Relaxed point defects in TiFe (Pm-3m)

Each is one defect in a periodic cell, named by the atoms that it adds and removes. Nearby atoms may have rearranged, and its site needn't be the most stable one. Unless it was free, the lattice is the bulk crystal's, which may come from another functional.

Lu in place of one Ti atom (Fe32LuTi31), relaxed in r2SCAN:
64
Lattice="5.8757 -5.8757 -5.8757 5.8757 5.8757 -5.8757 5.8757 5.8757 5.8757" pbc="T T T"
Ti 8.816 0.002 -8.81
Fe 7.348 -1.458 -7.342
Fe 7.348 1.463 -7.342
Fe 10.287 1.47 -7.335
Ti 5.88 -2.902 -5.874
Ti 5.88 0.002 -5.874
Ti 8.818 0.002 -5.874
Ti 5.88 2.906 -5.874
Ti 8.82 2.938 -5.874
Ti 11.755 2.94 -5.874
Fe 4.364 -4.358 -4.358
Fe 4.412 -1.458 -4.406
Fe 7.348 -1.458 -4.406
Fe 4.412 1.463 -4.406
Fe 7.348 1.463 -4.406
Fe 10.287 1.47 -4.414
Fe 4.364 4.362 -4.358
Fe 7.396 4.362 -4.358
Fe 10.295 4.41 -4.406
Fe 13.216 4.41 -4.406
Ti 2.941 -2.936 -2.937
Ti 5.879 -2.934 -2.934
Ti 2.944 0.002 -2.938
Ti 5.88 0.002 -2.936
Ti 8.815 0.002 -2.939
Ti 2.941 2.94 -2.937
Ti 5.879 2.938 -2.934
Ti 8.817 2.94 -2.937
Ti 11.755 2.942 -2.938
Ti 5.88 5.878 -2.902
Ti 8.82 5.878 -2.934
Ti 11.756 5.878 -2.936
Fe 1.52 -1.513 -1.514
Fe 4.419 -1.466 -1.467
Fe 7.34 -1.466 -1.467
Fe 1.52 1.518 -1.514
Fe 4.419 1.47 -1.467
Fe 7.34 1.47 -1.467
Fe 10.24 1.518 -1.514
Fe 4.412 4.41 -1.459
Fe 7.348 4.41 -1.459
Fe 10.287 4.417 -1.467
Fe 7.348 7.346 -1.459
Fe 10.287 7.338 -1.467
Lu 0.004 0.002 0.001
Ti 2.976 0.002 0.001
Ti 5.879 0.002 0.002
Ti 8.783 0.002 0.001
Ti 2.944 2.942 0.001
Ti 5.88 2.94 0.001
Ti 8.816 2.942 0.001
Ti 5.88 5.878 0.001
Ti 8.818 5.878 0.002
Ti 8.815 8.814 0.001
Fe 1.52 1.518 1.517
Fe 4.419 1.47 1.47
Fe 7.34 1.47 1.47
Fe 4.412 4.41 1.462
Fe 7.348 4.41 1.462
Fe 7.348 7.346 1.462
Ti 2.941 2.94 2.939
Ti 5.879 2.938 2.937
Ti 5.88 5.878 2.905
Fe 4.364 4.362 4.361
